Relaxed structures from a DFT study of randomly placed interstitial O atoms in NiSi2 (Fm-3m); 5.8 per 100 lattice sites

They can include metastable forms, forms that only their symmetry keeps from distorting, and reference structures, such as a clean host or a free molecule. Many lattices were held, and may come from another functional. Learned potentials proposed many of the starting structures, and made any amorphous part.

A periodic cell (69 Ni, 12 O and 138 Si atoms), relaxed in PBEsol with the lattice free:
219
Lattice="5.5068 -8.2708 8.2236 -10.8686 -8.1637 -2.7311 8.2625 -8.2917 -10.9874" pbc="T T T"
Si -1.195 -15.104 -12.421
Ni 2.747 -13.62 -11.494
Ni 0.129 -16.529 -10.942
Ni -2.636 -13.873 -10.947
Ni 5.62 -11.018 -10.914
Si 1.246 -14.817 -9.993
Si 4.27 -14.812 -9.87
Si 4.374 -12.508 -9.871
O 7.102 -8.26 -9.881
Si 1.157 -12.355 -9.822
Si -1.276 -17.869 -9.6
Si 1.487 -17.9 -9.579
Si -1.303 -15.192 -9.586
Si -4.042 -15.152 -9.491
Si -3.958 -12.46 -9.452
Si -1.452 -12.435 -9.5
Si 4.146 -9.631 -9.494
O 2.791 -12.21 -9.381
O 2.735 -15.212 -9.298
Si 6.609 -9.771 -9.299
Ni 0.112 -13.709 -8.307
Ni 8.218 -10.975 -8.278
Ni 0.055 -19.241 -8.221
Ni -2.654 -16.517 -8.196
Ni 5.562 -13.764 -8.245
Ni 2.876 -16.694 -8.055
Ni -5.341 -13.781 -8.108
Ni -2.64 -10.95 -8.067
Ni 2.846 -10.874 -7.955
Ni 5.28 -8.279 -7.931
Si -1.314 -15.03 -6.972
Si 1.447 -20.616 -6.897
Si -1.264 -17.859 -6.887
Si 1.385 -17.871 -6.903
Si 6.92 -15.151 -6.907
Si 1.503 -15.085 -6.903
Si 9.598 -12.366 -6.937
Si -0.934 -9.996 -6.892
Si 4.31 -17.928 -6.845
Si 4.279 -15.209 -6.845
Si -3.985 -15.141 -6.786
Si -1.221 -12.455 -6.815
Si 1.553 -12.495 -6.83
Si -6.763 -12.423 -6.839
Si 4.274 -12.391 -6.805
Si 6.94 -12.417 -6.844
Si -4.032 -12.332 -6.78
Si 6.844 -9.678 -6.793
Si 1.513 -6.926 -6.68
Si 4.041 -6.925 -6.657
Si 4.138 -9.672 -6.578
Si 1.546 -9.74 -6.545
Ni 0.02 -16.282 -5.689
Ni 2.79 -19.255 -5.514
Ni 5.631 -16.537 -5.469
Ni 2.962 -13.838 -5.481
Ni 8.325 -13.844 -5.528
Ni -2.651 -13.737 -5.484
Ni -5.472 -10.94 -5.515
O -1.573 -9.289 -5.489
Ni -3.001 -7.986 -5.475
Ni 0.259 -11.351 -5.371
Ni 5.619 -11.078 -5.373
Ni 2.795 -8.272 -5.207
O 7.069 -19.175 -4.655
Si 1.595 -17.599 -4.45
Si -1.406 -17.621 -4.348
Si 4.072 -20.781 -4.249
Si 4.134 -17.9 -4.154
Si 1.423 -15.089 -4.222
Si -4.004 -12.273 -4.174
Si -9.402 -9.535 -4.166
Si -1.459 -6.749 -4.154
Si 1.527 -20.678 -4.073
Si 6.623 -20.707 -4.108
Si 9.736 -17.962 -4.103
Si 9.704 -15.273 -4.087
Si 4.248 -15.203 -4.129
Si 6.98 -15.165 -4.103
Si -3.945 -15.091 -4.065
Si -1.294 -15.111 -4.144
Si 12.503 -15.107 -4.131
Si 1.629 -12.528 -4.076
Si 4.25 -12.461 -4.067
Si 6.978 -12.498 -4.064
Si 9.664 -12.49 -4.108
Si -1.321 -12.435 -4.079
Si -6.734 -12.32 -4.117
Si -6.745 -9.493 -4.127
Si -4.153 -9.535 -4.108
Si 1.311 -6.853 -4.092
Si -4.135 -6.726 -4.057
Si 1.395 -4.275 -4.143
Si -1.038 -9.937 -4.007
Si 1.418 -9.74 -4.039
Si 4.248 -9.669 -4.005
Si 6.924 -9.7 -4.024
Si 4.188 -6.943 -3.958
O 0.124 -18.18 -3.865
Si 6.631 -17.76 -3.865
Ni -0.23 -8.155 -2.952
Ni 5.161 -19.479 -2.799
Ni 8.299 -16.651 -2.775
Ni 2.706 -16.472 -2.8
Ni 0.07 -13.803 -2.813
Ni -5.261 -13.637 -2.807
Ni -8.053 -10.908 -2.786
Ni -2.679 -10.932 -2.773
Ni -2.69 -5.342 -2.779
Ni -2.603 -16.532 -2.712
Ni 5.566 -13.898 -2.651
Ni 11.015 -13.886 -2.728
Ni 8.324 -11.118 -2.682
Ni 2.869 -11.021 -2.736
Ni -5.462 -8.164 -2.72
Ni 2.76 -5.589 -2.684
Ni 5.573 -8.303 -2.642
Ni 0.198 -19.517 -2.507
Si 3.817 -18.115 -1.613
Si -1.705 -9.225 -1.609
O 1.097 -8.369 -1.557
Si 3.912 -14.98 -1.455
Si 1.387 -12.373 -1.519
Si -6.618 -12.216 -1.465
Si -6.88 -6.856 -1.5
Si -4.094 -6.721 -1.515
Si -1.399 -6.717 -1.453
Si -4.041 -3.946 -1.527
Si -1.287 -18.017 -1.411
Si 6.978 -17.979 -1.364
O 5.323 -17.355 -1.383
Si -3.948 -15.05 -1.374
Si -1.304 -15.079 -1.391
Si 1.375 -15.086 -1.383
Si -1.225 -12.357 -1.44
Si 4.197 -12.408 -1.377
Si -3.997 -12.267 -1.378
Si 6.915 -9.731 -1.365
Si -9.454 -9.569 -1.431
Si -6.797 -9.54 -1.384
Si -4.105 -9.484 -1.398
Si -1.32 -4.05 -1.41
Si 1.45 -4.094 -1.415
Si 1.393 -17.903 -1.273
Si 9.596 -15.265 -1.338
Si 7.011 -15.25 -1.319
Si 6.954 -12.506 -1.344
Si 9.65 -12.534 -1.309
Si 4.263 -9.639 -1.289
Si 4.232 -6.888 -1.302
Si 12.058 -15.053 -1.052
Si 1.841 -9.817 -1.058
Si 1.629 -6.797 -1.12
O -0.962 -9.715 -0.164
Ni -5.344 -10.843 -0.06
Ni 0.039 -5.446 -0.132
Ni 0.021 -16.451 -0.05
Ni 8.307 -13.916 -0.001
Ni -2.617 -13.631 -0.031
Ni 2.626 -13.535 -0.048
Ni 0.308 -11.148 0.008
Ni 5.575 -11.078 -0.037
Ni -2.887 -7.959 -0.02
O 4.303 -15.646 0.095
Ni 3.077 -8.214 0.236
Ni 5.959 -16.674 0.307
Si -1.089 -18.145 1.042
Si 6.873 -12.567 1.235
Si 1.32 -15.027 1.266
Si 4.165 -12.328 1.314
Si -3.996 -12.224 1.291
Si -6.75 -12.146 1.297
Si -1.285 -6.758 1.305
Si 1.488 -6.734 1.323
Si 1.345 -4.018 1.274
Si 1.414 -17.782 1.358
Si -1.239 -14.985 1.351
Si -3.949 -14.924 1.407
Si 9.658 -12.649 1.365
Si -1.214 -12.333 1.368
Si 6.924 -9.758 1.351
Si 1.564 -9.605 1.443
Si 4.336 -9.639 1.447
Si -4.029 -9.52 1.366
Si -1.472 -9.288 1.416
Si 4.321 -6.736 1.433
Si -1.265 -4.145 1.361
O -2.585 -17.52 1.519
Si 3.797 -14.814 1.487
Si 1.489 -12.286 1.473
Ni 2.79 -5.181 2.507
Ni 5.483 -13.794 2.638
Ni -5.404 -13.507 2.64
Ni 8.234 -11.388 2.575
Ni 0.13 -8.117 2.617
Ni 0.134 -13.693 2.714
Ni -2.583 -10.904 2.652
Ni 2.95 -10.963 2.763
Ni 5.607 -8.213 2.835
Ni -2.567 -16.201 2.866
Si 6.768 -9.952 3.808
O 2.83 -6.555 3.841
Si -4.024 -14.936 4.014
Si -1.226 -12.319 3.969
Si 1.515 -12.339 4.021
Si -4.028 -12.241 4.038
Si -1.217 -9.492 4.007
Si 1.586 -9.524 4.045
Si -1.21 -14.992 4.102
Si 4.235 -12.394 4.067
Si 4.217 -9.635 4.196
Si 1.308 -7.099 4.351
Si 4.361 -7.077 4.37
Ni 0.277 -10.876 5.149
Ni -5.128 -16.428 5.293
Ni -2.656 -13.647 5.343
Ni 5.629 -11.058 5.407
Ni 2.931 -8.409 5.709
Si 4.305 -9.762 6.898

A periodic cell (69 Ni, 12 O and 138 Si atoms), relaxed in PBEsol with the lattice free:
219
Lattice="8.1145 8.154 -5.4584 -11.046 8.3584 -2.7632 -0.0582 8.2352 13.6803" pbc="T T T"
Si -4.301 15.029 -6.795
Si -1.593 15.031 -6.783
Ni -2.948 13.695 -5.417
Ni 0.14 11.116 -5.342
Ni 5.169 10.911 -5.151
Si 6.481 9.252 -4.21
Si 4.074 6.826 -4.073
Si -4.279 9.505 -4.1
Si -4.284 12.321 -4.059
Si -1.474 12.375 -4.073
Si 1.239 15.046 -4.136
Si -4.304 15.081 -4.105
Si -1.567 15.054 -4.097
Si 1.33 9.605 -4.012
Si -7.01 12.375 -4.017
Si 1.299 12.404 -3.976
Si 3.902 12.357 -3.976
Si -1.778 9.254 -3.899
Si 3.866 9.53 -3.919
Si -6.955 9.576 -3.907
Ni -2.836 10.936 -2.762
Ni -2.956 16.442 -2.815
Ni -0.07 8.197 -2.73
Ni -5.604 13.728 -2.679
Ni -0.154 13.765 -2.717
Ni 2.837 5.488 -2.629
Ni -5.51 8.194 -2.6
Ni 5.372 8.172 -2.631
Ni 2.601 10.987 -2.593
Ni -8.454 11.071 -2.646
Si -9.575 9.46 -1.468
Si -4.363 17.844 -1.52
Si -1.662 17.845 -1.496
Si 1.326 6.809 -1.365
Si -6.906 9.633 -1.376
Si -1.414 9.614 -1.369
Si -4.217 12.345 -1.374
Si -1.501 12.346 -1.393
Si 4 12.33 -1.356
Si 1.213 12.387 -1.356
Si -4.246 15.104 -1.373
Si -1.56 15.145 -1.438
Si -4.135 4.062 -1.283
Si 1.364 4.189 -1.344
Si -4.109 6.846 -1.336
Si -1.394 6.849 -1.344
Si 4.103 6.796 -1.255
Si -4.184 9.612 -1.322
Si 1.251 9.576 -1.342
Si 3.994 9.578 -1.325
Si 6.69 9.584 -1.287
Si -7.038 12.44 -1.347
Si 1.272 15.043 -1.35
Si -6.929 6.914 -1.245
Si -1.587 4.192 -1.054
Ni -3.118 19.283 -0.367
Ni -5.658 16.521 -0.131
Ni -0.207 16.518 -0.057
Ni -5.482 5.497 -0.019
Ni -0.062 5.49 0.04
Ni -2.733 8.23 -0.047
Ni 2.631 8.194 -0.02
Ni -5.628 11.008 -0.011
Ni -0.111 10.997 -0.025
Ni 5.315 10.969 0.025
Ni -2.84 13.735 -0.007
Ni 2.655 13.659 -0.028
Ni -8.35 8.358 0.075
O -1.594 19.458 0.818
Si -1.156 14.784 1.123
Si -7.26 9.999 1.228
Si 1.46 17.451 1.219
Si -4.367 18.001 1.176
Si 4.033 6.82 1.328
Si -4.105 6.862 1.278
Si -1.414 6.89 1.346
Si 4.011 9.534 1.342
Si -4.164 9.573 1.259
Si -1.474 9.624 1.304
Si 1.303 9.613 1.308
Si 1.38 12.208 1.319
Si -1.455 12.308 1.348
Si -4.259 12.396 1.315
Si 6.703 12.407 1.254
Si -7.054 12.509 1.259
Si 1.355 14.963 1.344
Si 4.074 14.974 1.293
Si -4.299 15.174 1.253
Si -7.006 15.256 1.3
Si 1.292 6.87 1.366
Si -9.75 9.832 1.431
Si 3.995 12.313 1.354
Si -1.5 17.848 1.363
Si -1.458 4.165 1.492
Si 1.31 4.161 1.457
O -0.085 1.637 1.644
Si -1.413 20.973 1.592
Ni -3.171 22.093 2.432
Ni -3.105 16.782 2.526
Ni -2.865 10.96 2.62
Ni -5.7 13.814 2.624
O -1.655 15.509 2.565
Ni -2.801 5.594 2.721
Ni 2.676 5.576 2.743
Ni -5.345 8.07 2.664
Ni -0.084 8.329 2.657
O -6.694 9.413 2.714
Ni 2.73 10.898 2.71
Ni 0.128 13.497 2.683
Ni 5.376 13.666 2.674
Ni 2.828 16.19 2.724
Ni -8.532 11.394 2.779
O 0.974 18.034 2.76
Ni -0.064 2.984 3.005
Ni -0.205 19.528 2.971
Si -4.549 20.864 3.834
Si 6.693 12.249 3.948
Si -6.78 12.306 3.898
Si -4.292 12.251 3.938
Si -7.05 15.294 3.94
Si -4.302 15.262 3.892
Si -1.456 6.995 4.002
Si 1.281 6.97 4.017
Si 4.087 9.567 4.017
Si -1.465 9.667 4.032
Si 1.267 9.661 4.045
Si -1.501 12.332 3.976
Si -9.884 12.777 3.978
Si -7.022 17.949 3.993
Si -4.244 17.976 4.046
Si -1.499 4.254 4.135
Si -4.105 6.896 4.115
Si -4.098 9.533 4.051
Si 1.389 12.26 4.095
Si 4.026 12.324 4.069
Si -1.328 14.91 4.124
Si 1.307 14.979 4.105
Si 4.081 14.978 4.136
Si -1.6 17.976 4.145
Si 1.272 4.343 4.151
Si -7.266 9.958 4.216
Si -1.45 20.77 4.175
Si 1.497 17.497 4.293
O -3.07 20.564 4.607
Ni -3.131 13.754 5.07
Ni -5.58 16.584 5.215
Ni -0.163 5.723 5.345
Ni 2.653 8.31 5.345
Ni -3.034 24.447 5.337
Ni -5.499 10.748 5.416
Ni -0.131 11.047 5.429
Ni 5.349 10.957 5.447
O -7.14 12.908 5.43
Ni -8.6 14.17 5.422
Ni -2.722 8.278 5.459
Ni 2.665 13.691 5.482
Ni -0.201 16.468 5.454
Ni 5.352 16.49 5.454
Ni 2.65 19.132 5.457
Ni -0.229 21.924 5.682
Ni -2.974 19.06 5.804
O -1.787 13.754 6.473
Si -6.78 18.16 6.517
Si -4.398 15.073 6.573
Si 1.244 7.016 6.715
Si 1.32 9.672 6.694
Si -4.245 12.325 6.689
Si 6.625 14.942 6.726
Si -6.917 15.12 6.684
Si -1.798 17.519 6.737
Si -1.415 6.951 6.815
Si -4.099 9.561 6.809
Si -1.456 9.661 6.794
Si 3.975 12.321 6.834
Si 1.305 15.11 6.837
Si -6.739 12.191 6.933
Si 1.308 12.399 6.869
Si 3.994 15.062 6.884
Si -9.825 15.386 6.878
Si -4.384 17.723 6.932
Si 3.942 17.814 6.9
Si 1.269 17.852 6.882
Si 1.258 20.533 6.862
Si -1.212 12.259 7.042
O -7.462 16.715 7.043
Si -4.395 20.534 6.98
Si -1.506 20.522 7.02
Si -1.255 15.209 7.141
Ni -0.054 8.354 8.126
Ni -2.846 11.071 8.089
Ni -5.596 13.731 8.143
Ni 2.67 10.992 8.177
Ni -3.152 16.136 8.189
Ni 2.625 16.433 8.231
Ni 5.318 13.613 8.267
O -1.209 17.942 8.278
Ni -5.777 19.17 8.337
Ni 0.111 13.818 8.374
Ni -8.264 16.168 8.647
Si 1.166 9.79 9.31
Si -1.461 7 9.44
Si -1.468 9.718 9.448
Si -4.115 9.632 9.51
Si -4.176 12.363 9.542
Si -1.495 12.457 9.527
Si -9.821 14.989 9.538
Si 1.457 12.478 9.577
Si -1.517 15.012 9.635
Si 4.028 12.31 9.686
Si -4.301 14.947 9.716
Si 1.391 15.114 9.713
Si -6.842 12.469 9.782
Si -6.84 14.951 9.774
Si -9.524 17.585 9.798
Ni -0.036 11.248 10.621
O 1.268 9.804 10.999
Ni -2.82 13.645 11.04
O -0.987 10.893 12.241
Si -1.645 9.363 12.562

A periodic cell (69 Ni, 12 O and 138 Si atoms), relaxed in PBEsol with the lattice free:
219
Lattice="-2.8331 -13.7224 -0.0036 -11.0492 2.6858 -8.258 5.4154 -2.6979 -13.6217" pbc="T T T"
Si -7.106 -9.694 -20.465
Si -7.168 -12.403 -20.41
Si -7.102 -6.975 -20.409
Si -4.368 -1.385 -20.405
Si -4.287 -4.085 -20.29
Si -7.064 -4.178 -20.231
Ni -5.66 -13.715 -19.141
Ni -5.829 -8.463 -19.087
O -4.365 -7.248 -19.109
Ni -5.644 -2.731 -18.979
Ni -8.321 -11.018 -18.867
Si -4.372 -12.238 -17.809
Si -4.2 -1.369 -17.754
Si -1.467 -1.301 -17.771
Si -9.812 -12.459 -17.728
Si -7.023 -12.418 -17.717
Si -7.071 -9.62 -17.672
Si -4.317 -9.625 -17.68
Si -7.02 -6.954 -17.688
Si -1.356 -6.777 -17.74
Si -7.006 -4.2 -17.721
Si -4.15 -4.049 -17.748
Si -1.291 -3.975 -17.734
Si -7.051 -1.409 -17.702
Si -3.873 -6.589 -17.626
Ni -3.077 -13.563 -16.493
Ni -5.501 -5.489 -16.495
Ni -2.784 -8.194 -16.434
Ni -0.003 -5.432 -16.371
Ni -8.402 -2.874 -16.402
Ni -2.773 -2.707 -16.413
Ni -5.58 -0.103 -16.379
Ni -5.699 -10.968 -16.315
Ni -8.43 -8.261 -16.301
Si -1.78 -14.948 -15.155
Si -1.679 -12.247 -15.173
Si -9.903 -12.588 -15.123
Si -7.047 -12.442 -15.071
Si -7.311 -9.873 -15.136
Si -9.883 -9.726 -15.095
Si -4.195 -9.548 -15.088
Si -6.826 -6.854 -15.133
Si -4.072 -6.779 -15.086
Si -6.833 -4.184 -15.075
Si -4.095 -4.155 -15.081
Si -1.439 -4.063 -15.06
O 2.514 -3.65 -15.113
Si -6.863 -1.587 -15.077
Si -4.157 -1.39 -15.051
Si -1.477 -1.297 -15.056
Si -4.332 -12.289 -15.011
Si 1.13 -12.288 -15.04
Si -1.52 -9.591 -15.03
Si 1.194 -9.622 -15.026
Si -1.385 -6.867 -15.035
Si 1.251 -6.907 -14.933
Si -9.408 -7.016 -14.759
Si 1.067 -4.374 -14.658
Si -9.393 -4.045 -14.719
Ni -0.48 -13.614 -13.866
Ni -8.614 -11.28 -13.809
Ni -5.675 -13.716 -13.667
Ni -2.905 -10.946 -13.69
Ni -5.305 -8.004 -13.738
Ni -2.705 -5.476 -13.696
Ni -5.41 -2.843 -13.73
Ni -0.135 -2.68 -13.668
Ni -8.291 -0.453 -13.724
Ni 2.573 -10.989 -13.614
O -6.798 -9.227 -13.635
Ni -0.124 -8.297 -13.608
Ni -7.956 -5.554 -13.557
Ni 5.109 -2.744 -13.361
Ni 2.562 -5.719 -13.341
Si 0.905 -12.171 -12.565
Si 0.788 -15.173 -12.493
Si -9.808 -9.695 -12.501
Si -7.017 1.09 -12.503
Si -7.092 -12.436 -12.364
Si -4.277 -12.317 -12.365
Si -9.636 -6.965 -12.372
Si -6.405 -6.549 -12.387
Si -6.872 -1.601 -12.358
Si -1.642 -15.044 -12.341
Si -1.606 -12.293 -12.312
Si -1.536 -9.626 -12.292
Si -4.174 -9.511 -12.326
Si -1.413 -6.862 -12.29
Si -3.998 -6.787 -12.272
Si -9.53 -4.355 -12.3
Si -3.995 -4.061 -12.34
Si -1.421 -4.074 -12.301
Si -4.179 -1.408 -12.329
Si -1.455 -1.302 -12.315
Si -9.571 1.095 -12.287
Si -7.341 -10.003 -12.223
Si 1.283 -9.596 -12.185
Si -6.68 -4.133 -12.247
Si 1.238 -4.094 -12.199
Si 1.205 -7.006 -12.102
Si 3.936 -4.223 -12.087
O 1.361 -13.678 -11.939
Ni -10.995 -11.109 -11.222
Ni -11.102 -5.759 -11.202
Ni -5.593 -10.909 -11.069
Ni -2.923 -13.659 -10.957
Ni -8.552 -8.504 -11.031
O -7.064 -7.275 -11.012
Ni -2.74 -2.667 -10.957
Ni -5.642 -0.069 -11.018
Ni -0.14 -10.999 -10.939
Ni -2.798 -8.209 -10.922
Ni -0.134 -5.456 -10.932
Ni -8.099 -3.065 -10.875
Ni 2.611 -2.721 -10.857
O -9.573 -1.836 -10.938
Ni -5.183 -5.287 -10.849
Ni 2.616 -8.314 -10.737
Si -12.311 -9.49 -9.861
O -11.061 -4.369 -9.876
Si -9.618 1.128 -9.788
Si -7.169 1.097 -9.84
Si -4.351 -12.318 -9.675
Si -7.071 -12.24 -9.748
Si -4.238 -9.564 -9.651
Si -4.282 -1.405 -9.678
Si -1.539 -12.352 -9.577
Si -9.773 -9.7 -9.626
Si -1.531 -9.656 -9.604
Si -6.945 -9.599 -9.608
Si -9.779 -7.056 -9.609
Si -1.492 -6.795 -9.576
Si -1.455 -4.108 -9.572
Si -1.445 -1.311 -9.629
Si 1.231 -1.32 -9.603
Si 1.193 -9.689 -9.499
Si 1.194 -6.859 -9.54
Si -4.086 -6.833 -9.526
Si -6.669 -6.664 -9.463
Si -6.746 -4.191 -9.498
Si 1.282 -4.171 -9.539
Si -4.013 -3.963 -9.477
Si -6.963 -1.473 -9.536
Si 1.235 -12.305 -9.447
O -12.865 -11.014 -9.39
Si -9.474 -4.068 -9.356
Si -10.092 -1.339 -9.389
Ni -3.05 0.027 -8.469
Ni -0.324 -8.245 -8.351
O -9.556 -12.115 -8.283
Ni -2.963 -10.983 -8.29
Ni -5.56 -8.195 -8.257
Ni -0.228 -13.732 -8.163
Ni -8.194 -10.772 -8.207
Ni -11.227 -8.396 -8.243
Ni -8.353 -5.666 -8.228
Ni -0.105 -2.779 -8.245
Ni -5.513 -2.728 -8.17
Ni -8.589 -0.197 -8.235
Ni -2.799 -5.444 -8.145
Ni -11.119 -2.718 -7.898
Si -4.513 -12.17 -7.129
O 1.073 -8.203 -7.056
Si -1.686 -1.505 -7.148
Si -9.327 -3.875 -6.96
Si 1.532 -1.713 -7.05
Si -6.972 -12.251 -6.897
Si -9.721 -9.577 -6.852
Si -1.542 -9.64 -6.914
Si -4.216 -9.545 -6.897
Si -9.832 -7.015 -6.924
Si -4.167 -6.852 -6.862
Si 1.238 -4.217 -6.89
Si -6.871 -1.298 -6.931
Si -4.188 -1.313 -6.873
O -3.876 -13.703 -6.765
Si -1.504 -12.195 -6.834
Si -6.946 -9.504 -6.849
Si -6.931 -6.864 -6.803
Si -1.495 -6.856 -6.817
Si -1.402 -4.161 -6.796
Si -6.829 -4.122 -6.841
Si -4.125 -4.051 -6.815
Si -7.206 1.123 -6.734
O 0.908 -1.191 -5.572
Ni -5.488 0.122 -5.579
Ni -5.573 -10.874 -5.526
Ni -0.06 -10.881 -5.523
Ni -2.88 -8.268 -5.514
Ni -8.351 -8.191 -5.476
Ni -5.469 -5.469 -5.501
Ni -2.723 -2.669 -5.508
Ni -7.999 -2.552 -5.464
Ni -0.059 -5.57 -5.423
Ni -2.85 -13.288 -5.209
Si -7.067 -12.176 -4.234
Si -7.001 -9.557 -4.174
Si -1.507 -9.61 -4.157
Si -6.898 -6.837 -4.187
Si 1.022 -3.987 -4.219
Si -4.138 -1.266 -4.188
Si -4.203 -9.586 -4.126
Si -1.475 -6.952 -4.141
Si -4.161 -6.857 -4.121
Si -4.085 -4.102 -4.116
Si -1.474 -4.077 -4.076
Si -1.508 -1.128 -4.072
Si -1.385 -12.192 -4.049
Si -4.273 -12.135 -4.039
Ni -2.944 0.319 -2.911
Ni -5.59 -8.232 -2.815
Ni -2.762 -5.541 -2.697
Ni -0.276 -2.504 -2.718
Ni -2.841 -10.89 -2.649
Si -4.335 -12.208 -1.424
Si -1.438 -9.575 -1.365
Si -1.504 -4.143 -1.254
Si -1.584 -6.687 -1.059
Si -1.41 -1.606 -1.012
